Relaxed surfaces of Co2Zn (I4/mmm)

Miller indices refer to the conventional cell with roughly a = 2.6 Å, c = 10.2 Å. A slab's termination, or an adsorbate's site, needn't be the most stable one. Unless it was free, the lattice is the bulk crystal's, which may come from another functional.

A (001) slab (4 Co and 2 Zn atoms, net moment 6.8 μB), relaxed in r2SCAN with the first 3 atoms held:
6
Lattice="2.5885 0 0 0 2.5885 0 0 0 22.5653" pbc="T T F"
Zn 0 0 5.819
Co 1.294 1.294 7.578
Co 0 0 9.128
Zn 1.294 1.294 10.937
Co 0 0 12.753
Co 1.294 1.294 14.304

A (001) slab with O added as an adsorbate (32 Co, 1 O and 16 Zn atoms, net moment 55.3 μB), relaxed in r2SCAN with the first 24 atoms held:
49
Lattice="5.1769 5.1769 0 -5.1769 5.1769 0 0 0 22.5653" pbc="T T F"
Zn 0 0 5.819
Zn -2.588 2.588 5.819
Zn 0 2.588 5.819
Zn 2.588 2.588 5.819
Zn -2.588 5.177 5.819
Zn 0 5.177 5.819
Zn 2.588 5.177 5.819
Zn 0 7.765 5.819
Co -1.294 1.294 7.578
Co 1.294 1.294 7.578
Co -3.883 3.883 7.578
Co -1.294 3.883 7.578
Co 1.294 3.883 7.578
Co 3.883 3.883 7.578
Co -1.294 6.471 7.578
Co 1.294 6.471 7.578
Co 0 0 9.128
Co -2.588 2.588 9.128
Co 0 2.588 9.128
Co 2.588 2.588 9.128
Co -2.588 5.177 9.128
Co 0 5.177 9.128
Co 2.588 5.177 9.128
Co 0 7.765 9.128
Zn -1.296 1.296 10.944
Zn 1.296 1.296 10.944
Zn -3.881 3.881 10.944
Zn -1.294 3.883 10.942
Zn 1.294 3.883 10.942
Zn 3.881 3.881 10.944
Zn -1.294 6.471 10.942
Zn 1.294 6.471 10.942
Co 0 0 12.741
Co -2.588 2.588 12.764
Co 0 2.587 12.769
Co 2.588 2.588 12.764
Co -2.59 5.177 12.769
Co 0 5.177 12.757
Co 2.59 5.177 12.769
Co 0 7.767 12.769
Co -1.288 3.889 14.288
Co 1.288 3.889 14.288
Co -1.288 6.465 14.288
Co 1.288 6.465 14.288
Co -1.347 1.347 14.37
Co 1.347 1.347 14.37
Co -3.83 3.83 14.37
Co 3.83 3.83 14.37
O 0 0 14.978
